Computed properties of AuBi3O6 (P2/m)

This crystal was built from CuBi3O6 (P-1; itself a constructed crystal) by replacing Cu by Au.

How was it computed?
r2SCAN: meta-GGA DFT (VASP), gave the structure
HSE06: hybrid DFT (VASP), at the r2SCAN geometry
PBEsol: plane-wave DFT (GPAW), relaxed for itself
MGGAC: meta-GGA DFT (VASP), at the r2SCAN geometry

Computing times, on virtual CPUs of a shared Intel Xeon server
Method | k-points | One run
r2SCAN (VASP) | 7×5×4 | not given
r2SCAN (GPAW) | 7×5×4 | 6 min on 8 CPUs
PBEsol (GPAW) | 7×5×4 | 3.1 min on 4 CPUs
MGGAC (VASP) | 7×5×4 | not given
mBJ (VASP) | 7×5×4 | not given
B3LYP (VASP) | 4×3×2 | not given
HSE06 (VASP) | 4×3×2 | not given
One run is the wall time to compute the 10-atom cell from scratch, at fixed geometry with those k-points, plus any analysis of its bands, orbitals and charges, which differs between methods.

Spin-orbit coupling is left out of the properties listed below, though the crystal holds Bi. MGGAC is a meta-GGA whose exchange comes from a model hole and depends on the kinetic energy density alone.

Where are the atoms?
{"space_group": "P2/m (No. 10)", "abc_angstrom": [3.972, 5.669, 6.989], "angles": [90, 100.21, 90], "sites": [["O", "4o", 0.0712, 0.2426, 0.3019], ["O", "2j", 0.5, 0.2672, 0], ["Au", "1c", 0, 0, 0.5], ["Bi", "1a", 0, 0, 0], ["Bi", "2n", 0.6078, 0.5, 0.2616]]}

Au has 4 O at 2.01 Å.

What does the calculation predict?
Band gap (eV): r2SCAN gives 1.39, HSE06 gives 2.30, PBEsol gives 0.99, MGGAC gives 1.54
Formation energy (eV/atom): r2SCAN gives −1.053, PBEsol gives −0.971
Volume per atom (Å³): r2SCAN gives 15.49, PBEsol gives 15.34
Harmonic-mean electron mass (m_e): r2SCAN gives 1.071, PBEsol gives 1.160, MGGAC gives 1.079

In r2SCAN the gap is nearly direct; the conduction edge is mainly Au d and O p. The machine-learned potential MACE-MPA-0 has no result, as it relaxes the crystal to another structure.